Relaxed structures from a DFT study of a free-standing (010) film of 9 cation layers cut from β (C2/m) Ga2O3; indexed on a 12.2 × 3.0 × 5.8 Å cell, bare

They can include metastable forms, forms that only their symmetry keeps from distorting, and reference structures, such as a clean host or a free molecule. Many lattices were held, and may come from another functional. Learned potentials proposed many of the starting structures, and made any amorphous part.

A film (36 Ga and 54 O atoms), relaxed in r2SCAN+rVV10:
90
Lattice="5.8131 0 0 2.8975 11.8942 0 0 0 29.2" pbc="T T F"
O 3.925 3.966 6.98
Ga 3.907 5.415 7.969
Ga 4.177 2.714 8.273
O 2.75 6.713 8.316
O 2.704 1.593 8.492
O 5.711 1.89 8.51
O 5.609 6.265 8.466
O 6.233 9.881 8.61
Ga 5.76 8.073 8.897
Ga 5.78 11.713 8.914
O 4.242 4.234 9.74
Ga 1.178 1.961 9.784
Ga 5.949 5.03 9.921
O 1.56 3.912 10.007
Ga 2.934 7.152 10.05
O 4.299 11.785 10
O 7.224 11.785 10.1
O 7.133 8.079 10.229
O 4.459 8.177 10.239
Ga 7.292 9.976 10.392
Ga 2.979 4.09 11.353
Ga 4.377 1.093 11.512
O 5.986 1.956 11.48
O 2.828 2.109 11.468
O 5.847 5.987 11.515
O 2.877 6.05 11.519
Ga 4.318 10.848 11.559
O 2.771 9.87 11.737
O 5.905 9.851 11.749
Ga 5.662 7.872 11.784
Ga 1.408 1.919 12.945
O 4.193 4.056 12.923
O 1.6 3.929 12.998
Ga 5.819 4.889 13.018
O 4.332 0.055 13.067
Ga 2.863 7.023 13.106
O 4.4 11.872 13.089
O 4.46 7.924 13.236
O 7.097 8.016 13.178
Ga 7.332 10.031 13.254
O 5.982 2.002 14.486
O 2.796 2.091 14.503
Ga 3.011 4.092 14.454
Ga 4.383 1.098 14.579
O 5.868 5.921 14.565
O 2.857 6.01 14.635
Ga 4.341 10.833 14.619
Ga 5.713 7.839 14.745
O 5.929 9.84 14.697
O 2.743 9.929 14.713
Ga 1.392 1.9 15.945
O 1.628 3.915 16.022
O 4.265 4.007 15.964
O 4.324 0.058 16.109
Ga 5.862 4.908 16.094
O 4.392 11.875 16.132
Ga 2.905 7.042 16.181
O 7.124 8.002 16.201
O 4.531 7.875 16.276
Ga 7.316 10.012 16.254
Ga 3.062 4.059 17.416
O 2.818 2.081 17.45
O 5.952 2.061 17.462
Ga 4.405 1.083 17.639
O 2.877 5.945 17.685
O 5.846 5.881 17.681
O 5.896 9.822 17.732
O 2.738 9.974 17.72
Ga 4.346 10.837 17.687
Ga 5.745 7.841 17.847
Ga 1.431 1.956 18.807
O 4.264 3.755 18.961
O 1.59 3.853 18.971
O 1.499 0.147 19.098
O 4.424 0.146 19.199
Ga 5.79 4.78 19.151
O 7.163 8.019 19.192
Ga 2.775 6.902 19.278
Ga 7.544 9.971 19.415
O 4.481 7.698 19.46
Ga 2.943 0.219 20.285
Ga 2.963 3.859 20.303
O 2.489 2.051 20.59
O 3.114 5.667 20.734
O 3.011 10.042 20.689
O 6.019 10.339 20.707
O 5.973 5.22 20.885
Ga 4.546 9.219 20.927
Ga 4.816 6.518 21.231
O 4.798 7.967 22.22

A film (36 Ga and 54 O atoms), relaxed in r2SCAN+rVV10:
90
Lattice="5.8131 0 0 2.8975 11.8942 0 0 0 29.3" pbc="T T F"
O 4.086 3.832 7.007
O 3.2 1.032 7.609
Ga 4.49 2.271 7.781
Ga 3.912 5.11 8.211
O 6.084 1.954 8.461
O 2.714 6.41 8.469
O 5.606 6.163 8.557
O 6.231 9.769 8.682
Ga 5.85 11.634 8.784
Ga 5.78 7.956 8.965
O 4.311 4.201 9.926
O 1.563 0.009 10.01
Ga 1.11 1.966 10.047
Ga 5.996 5.013 10.032
O 1.585 3.864 10.144
Ga 2.945 7.06 10.12
O 7.246 11.777 10.09
O 7.159 8.024 10.301
O 4.458 8.113 10.29
Ga 7.275 9.94 10.404
Ga 3.046 4.065 11.423
O 2.764 2.065 11.512
Ga 4.288 1.009 11.562
O 5.887 1.908 11.616
O 2.887 6.012 11.632
O 5.877 5.977 11.627
Ga 4.338 10.881 11.554
O 2.778 9.922 11.737
Ga 5.656 7.859 11.844
O 5.9 9.846 11.771
O 4.193 4.007 13.022
O 4.289 0.024 13.139
Ga 1.363 1.904 13.063
O 1.577 3.884 13.102
Ga 5.812 4.871 13.111
O 4.383 11.86 13.126
Ga 2.861 7.014 13.182
O 7.103 8.026 13.233
O 4.456 7.926 13.302
Ga 7.344 10.01 13.294
Ga 2.992 4.071 14.532
O 5.953 1.964 14.586
O 2.772 2.061 14.585
O 5.856 5.916 14.647
Ga 4.354 1.066 14.654
O 2.846 5.994 14.708
Ga 4.34 10.821 14.663
Ga 5.702 7.836 14.814
O 5.926 9.83 14.754
O 2.739 9.925 14.764
Ga 1.374 1.878 16.037
O 4.248 3.992 16.041
O 1.609 3.896 16.102
O 4.307 0.037 16.187
Ga 5.845 4.895 16.172
O 4.381 11.852 16.189
Ga 2.895 7.025 16.253
O 4.52 7.864 16.347
O 7.117 7.991 16.265
Ga 7.31 9.995 16.313
O 5.936 2.04 17.546
O 2.802 2.063 17.529
Ga 3.047 4.043 17.493
Ga 4.389 1.063 17.716
Ga 4.337 10.819 17.747
O 2.863 5.929 17.757
O 5.833 5.869 17.758
O 5.888 9.806 17.8
O 2.728 9.959 17.783
Ga 5.731 7.829 17.919
Ga 1.415 1.938 18.891
O 4.25 3.741 19.037
O 1.574 3.837 19.048
O 1.49 0.125 19.163
Ga 5.775 4.768 19.228
O 4.413 0.129 19.275
O 7.152 8.004 19.261
Ga 2.761 6.885 19.351
O 4.468 7.681 19.532
Ga 7.535 9.956 19.48
Ga 2.928 0.195 20.357
Ga 2.948 3.842 20.378
O 2.474 2.031 20.662
O 3.096 5.651 20.808
O 3 10.026 20.757
O 6.008 10.317 20.778
O 5.954 5.201 20.963
Ga 4.532 9.199 20.994
Ga 4.796 6.499 21.31
O 4.777 7.951 22.293

A film (36 Ga and 54 O atoms), relaxed in r2SCAN+rVV10:
90
Lattice="5.8131 0 0 2.8975 11.8942 0 0 0 29.3" pbc="T T F"
O 4.093 3.835 6.986
O 3.223 1.029 7.575
Ga 4.504 2.275 7.759
Ga 3.913 5.11 8.191
O 6.099 1.973 8.444
O 2.713 6.408 8.45
O 5.607 6.17 8.535
O 6.239 9.778 8.662
Ga 5.859 11.647 8.763
Ga 5.785 7.963 8.943
O 4.317 4.204 9.905
O 1.567 0.018 9.984
Ga 1.114 1.974 10.035
Ga 6.003 5.018 10.005
O 1.591 3.871 10.129
Ga 2.95 7.063 10.098
O 7.247 11.791 10.077
O 7.165 8.031 10.278
O 4.462 8.118 10.267
Ga 7.282 9.949 10.375
Ga 3.053 4.067 11.404
O 2.766 2.071 11.495
Ga 4.347 10.892 11.528
Ga 4.29 1.018 11.555
O 5.891 1.913 11.605
O 2.894 6.013 11.609
O 5.883 5.979 11.602
O 2.787 9.935 11.705
O 5.907 9.853 11.745
Ga 5.665 7.862 11.817
O 4.196 4.005 13.004
O 4.293 0.036 13.134
Ga 1.362 1.908 13.058
O 1.576 3.881 13.092
Ga 5.813 4.873 13.084
O 4.393 11.869 13.1
Ga 2.87 7.013 13.16
O 7.115 8.032 13.203
O 4.465 7.928 13.275
Ga 7.353 10.021 13.253
Ga 2.994 4.06 14.518
O 5.951 1.953 14.586
O 2.768 2.058 14.58
O 5.859 5.915 14.621
Ga 4.361 10.835 14.637
Ga 4.348 1.065 14.664
O 2.85 5.986 14.68
O 5.941 9.843 14.721
O 2.758 9.947 14.715
Ga 5.716 7.84 14.783
Ga 1.357 1.88 16.047
O 4.244 3.973 16.026
O 1.595 3.868 16.097
Ga 5.84 4.887 16.141
O 4.317 0.032 16.202
Ga 2.896 7.028 16.217
O 7.134 8.019 16.209
Ga 7.348 9.993 16.243
O 4.416 11.865 16.167
O 4.513 7.896 16.297
Ga 3.045 4.039 17.484
O 2.802 2.048 17.556
O 5.923 1.967 17.596
O 2.827 5.922 17.7
O 5.815 5.887 17.692
O 2.818 9.987 17.697
Ga 4.419 10.883 17.746
Ga 4.363 1.01 17.773
O 5.944 9.83 17.806
Ga 5.657 7.834 17.897
Ga 1.428 1.952 18.926
O 4.248 3.783 19.034
O 1.545 3.87 19.023
O 1.463 0.111 19.224
Ga 5.76 4.837 19.203
O 7.118 8.03 19.172
Ga 2.706 6.883 19.297
Ga 7.595 9.927 19.265
O 7.143 11.884 19.317
O 4.392 7.698 19.395
Ga 2.925 3.938 20.358
Ga 2.851 0.254 20.538
O 2.471 2.123 20.639
O 3.104 5.731 20.766
O 5.998 5.494 20.85
O 2.608 9.927 20.857
Ga 4.798 6.792 21.109
Ga 4.205 9.626 21.54
O 5.485 10.873 21.726
O 4.617 8.067 22.314

A film (36 Ga and 54 O atoms), relaxed in r2SCAN+rVV10:
90
Lattice="5.8131 0 0 2.8975 11.8942 0 0 0 28.8" pbc="T T F"
O 3.527 3.46 7.01
O 3.436 0.587 7.076
Ga 4.462 2.011 7.452
O 6.094 2.04 8.137
O 5.654 6.172 8.241
Ga 3.067 4.509 8.348
O 2.671 6.243 8.308
O 6.266 9.703 8.44
Ga 5.833 11.533 8.466
Ga 5.841 7.887 8.691
Ga 5.877 5.022 9.632
O 1.55 0.002 9.685
O 1.606 3.896 9.715
Ga 1.069 1.941 9.755
O 4.263 4.079 9.806
O 7.204 11.796 9.814
Ga 2.989 7.022 9.871
O 4.481 8.1 10.015
O 7.209 8.018 10.085
Ga 7.294 9.934 10.118
O 2.713 2.062 11.242
Ga 4.259 1.021 11.292
O 5.873 1.916 11.331
Ga 3.016 4.046 11.292
O 5.875 5.927 11.304
Ga 4.363 10.881 11.261
O 2.898 5.983 11.408
Ga 5.697 7.829 11.531
O 5.919 9.854 11.496
O 2.789 9.964 11.454
Ga 1.342 1.884 12.81
O 1.576 3.87 12.813
O 4.203 3.962 12.831
Ga 5.803 4.869 12.804
O 4.392 11.859 12.84
O 4.29 0.055 12.881
Ga 2.882 7.013 12.932
O 4.481 7.92 12.99
O 7.122 8.028 12.963
Ga 7.349 10.033 12.991
O 5.952 1.945 14.343
O 2.754 2.049 14.339
Ga 2.986 4.056 14.321
O 5.862 5.907 14.346
Ga 4.341 1.07 14.421
Ga 4.367 10.826 14.384
O 2.846 5.988 14.457
Ga 5.723 7.84 14.482
O 5.954 9.847 14.465
O 2.756 9.952 14.46
Ga 1.358 1.863 15.812
O 1.586 3.868 15.84
O 4.226 3.976 15.814
Ga 5.826 4.882 15.872
O 4.418 11.841 15.923
O 4.316 0.037 15.964
Ga 2.905 7.026 15.998
O 4.504 7.934 15.972
O 7.132 8.026 15.99
Ga 7.366 10.012 15.993
O 5.919 1.932 17.35
O 2.789 2.042 17.308
Ga 3.011 4.068 17.273
O 5.81 5.913 17.395
Ga 4.345 1.015 17.543
O 2.834 5.969 17.499
Ga 5.692 7.85 17.51
O 2.835 9.98 17.472
Ga 4.449 10.875 17.513
O 5.995 9.834 17.56
Ga 1.414 1.962 18.685
O 1.499 3.879 18.719
O 4.227 3.797 18.788
Ga 5.719 4.874 18.933
O 1.504 0.1 18.99
O 4.445 7.817 18.996
Ga 7.639 9.956 19.047
O 4.26 0 19.119
O 7.102 8 19.088
Ga 2.831 6.875 19.172
Ga 2.867 4.01 20.111
Ga 2.875 0.364 20.339
O 2.442 2.194 20.363
O 6.035 5.654 20.496
Ga 5.643 7.39 20.453
O 3.052 5.724 20.563
O 2.614 9.854 20.665
Ga 4.245 9.887 21.352
O 5.268 11.313 21.731
O 5.186 8.441 21.79

A film (36 Ga and 54 O atoms), relaxed in r2SCAN+rVV10:
90
Lattice="5.8131 0 0 2.8975 11.8942 0 0 0 27.5" pbc="T T F"
O 3.486 0.562 7.001
O 3.527 3.431 6.976
Ga 4.49 1.998 7.401
O 6.116 2.046 8.099
O 2.712 6.235 8.236
O 5.691 6.155 8.193
Ga 3.078 4.494 8.307
O 6.283 9.692 8.377
Ga 5.855 11.525 8.393
Ga 5.86 7.875 8.626
O 1.577 0.003 9.618
Ga 5.891 5.012 9.594
Ga 1.102 1.946 9.715
O 1.627 3.899 9.668
O 7.227 11.789 9.742
O 4.28 4.07 9.763
Ga 3.006 7.012 9.803
O 4.499 8.09 9.948
O 7.227 8.009 10.023
Ga 7.311 9.927 10.053
Ga 4.282 1.026 11.207
O 2.731 2.062 11.186
Ga 4.381 10.885 11.191
O 5.895 1.921 11.284
Ga 3.036 4.039 11.254
O 5.888 5.913 11.269
O 2.914 5.972 11.341
O 5.934 9.85 11.43
O 2.808 9.962 11.388
Ga 5.711 7.817 11.458
O 4.308 0.064 12.797
Ga 1.354 1.896 12.788
O 1.595 3.869 12.772
O 4.216 3.949 12.801
Ga 5.815 4.857 12.777
O 4.408 11.873 12.765
Ga 2.892 6.995 12.863
O 4.492 7.901 12.913
O 7.135 8.015 12.894
Ga 7.361 10.037 12.92
Ga 4.363 1.112 14.309
O 5.981 1.97 14.327
O 2.763 2.064 14.315
Ga 3.001 4.04 14.308
O 5.863 5.88 14.332
Ga 4.382 10.833 14.292
O 2.854 5.964 14.386
Ga 5.738 7.822 14.386
O 5.962 9.842 14.379
O 2.772 9.954 14.385
O 4.314 0.053 15.825
O 4.232 3.942 15.823
O 4.431 11.866 15.821
Ga 1.364 1.888 15.866
O 1.598 3.869 15.854
Ga 5.823 4.867 15.879
Ga 2.908 7.002 15.918
O 4.5 7.922 15.864
O 7.142 8.016 15.879
Ga 7.366 10.024 15.91
Ga 3.015 4.028 17.308
Ga 5.728 7.85 17.336
Ga 4.366 1.035 17.363
O 6.007 1.86 17.411
O 2.783 2.038 17.407
O 5.857 5.919 17.393
O 2.885 5.953 17.423
O 5.956 9.855 17.417
O 2.739 10.041 17.429
Ga 4.377 10.872 17.354
O 1.557 3.885 18.824
O 4.298 3.921 18.812
O 4.446 7.959 18.83
O 7.191 8.003 18.833
O 4.274 0.092 18.975
Ga 1.372 1.868 19.003
Ga 5.827 4.959 19.011
Ga 2.917 6.921 19.036
Ga 7.374 10.029 19.023
O 4.475 11.804 18.97
Ga 2.946 4.145 20.138
Ga 4.434 1.489 20.169
Ga 5.802 7.738 20.15
Ga 4.318 10.409 20.165
O 6.064 1.991 20.489
O 2.87 2.305 20.509
O 2.912 5.885 20.524
O 5.85 5.993 20.505
O 5.88 9.584 20.509
O 2.692 9.901 20.498

A film (36 Ga and 54 O atoms), relaxed in r2SCAN+rVV10:
90
Lattice="5.8131 0 0 2.8975 11.8942 0 0 0 28.9" pbc="T T F"
O 3.592 0.181 7.015
Ga 4.391 1.443 8.024
O 5.909 2.241 8.334
O 5.839 6.053 8.336
O 2.832 2.407 8.418
O 2.895 5.948 8.358
Ga 5.638 11.323 8.384
O 6.222 9.574 8.468
Ga 2.952 4.204 8.73
Ga 5.848 7.772 8.774
O 4.373 11.817 9.639
Ga 1.293 1.97 9.712
O 7.124 11.829 9.745
Ga 5.821 5.009 9.822
Ga 2.981 6.885 9.9
O 1.537 3.957 10.056
O 4.269 4.063 10.081
O 4.472 7.986 10.055
O 7.267 7.976 10.091
Ga 7.281 9.919 10.109
Ga 4.33 1.022 11.303
O 5.996 1.791 11.317
Ga 4.348 10.907 11.29
O 2.77 2.036 11.387
Ga 2.999 4.042 11.527
O 2.89 5.984 11.526
O 5.861 5.966 11.459
O 5.904 9.847 11.477
O 2.758 10.006 11.452
Ga 5.663 7.847 11.613
O 4.304 0.05 12.908
Ga 1.362 1.846 12.86
Ga 5.815 4.883 12.938
O 4.417 11.818 12.899
O 1.575 3.86 12.957
O 4.23 3.956 13
Ga 2.872 7.045 13.017
O 7.111 8.059 13.017
Ga 7.354 10.043 13.032
O 4.465 7.971 13.079
O 5.968 1.908 14.397
O 2.76 2.037 14.433
Ga 4.344 1.058 14.463
Ga 2.982 4.056 14.457
O 5.868 5.937 14.464
O 2.849 6.006 14.541
O 5.964 9.855 14.529
O 2.751 9.952 14.514
Ga 4.368 10.814 14.454
Ga 5.719 7.864 14.569
Ga 1.361 1.85 15.881
O 1.582 3.871 15.934
O 4.231 3.987 15.93
O 4.32 0.038 16.022
Ga 5.829 4.897 15.981
O 4.419 11.828 15.997
Ga 2.907 7.038 16.086
O 4.504 7.952 16.064
O 7.133 8.038 16.071
Ga 7.373 10.018 16.059
O 5.921 1.931 17.416
O 2.787 2.044 17.389
Ga 3.007 4.071 17.378
O 5.81 5.925 17.502
O 2.833 9.982 17.546
Ga 4.343 1.017 17.602
O 2.831 5.977 17.586
Ga 5.693 7.861 17.604
O 5.999 9.84 17.646
Ga 4.448 10.874 17.592
Ga 1.409 1.961 18.76
O 1.493 3.88 18.807
O 4.225 3.796 18.887
Ga 5.714 4.877 19.034
O 1.502 0.102 19.067
O 4.442 7.824 19.089
Ga 7.634 9.965 19.12
O 4.261 0.011 19.184
O 7.099 8.006 19.179
Ga 2.828 6.881 19.259
Ga 2.86 4.008 20.207
Ga 2.878 0.367 20.408
O 2.431 2.193 20.447
Ga 5.639 7.393 20.548
O 3.052 5.725 20.647
O 6.039 5.658 20.595
O 2.611 9.873 20.739
Ga 4.242 9.888 21.427
O 5.291 11.299 21.795
O 5.162 8.435 21.885
